Relaxed surfaces of ScSi (I41/amd)

Miller indices refer to the conventional cell with roughly a = 3.8 Å, c = 19.7 Å. A slab's termination, or an adsorbate's site, needn't be the most stable one. Unless it was free, the lattice is the bulk crystal's, which may come from another functional.

A (001) slab (6 Sc and 6 Si atoms), relaxed in r2SCAN:
12
Lattice="3.8119 0 0 0 3.8119 0 0 0 27.6227" pbc="T T F"
Sc 0 0.953 7.553
Si 1.906 2.859 8.002
Si 0 2.859 9.645
Sc 1.906 0.953 10.223
Sc 0 2.859 12.407
Si 1.906 0.953 13.038
Si 1.906 2.859 14.584
Sc 0 0.953 15.215
Sc 1.906 2.859 17.399
Si 0 0.953 17.977
Si 1.906 0.953 19.621
Sc 0 2.859 20.069
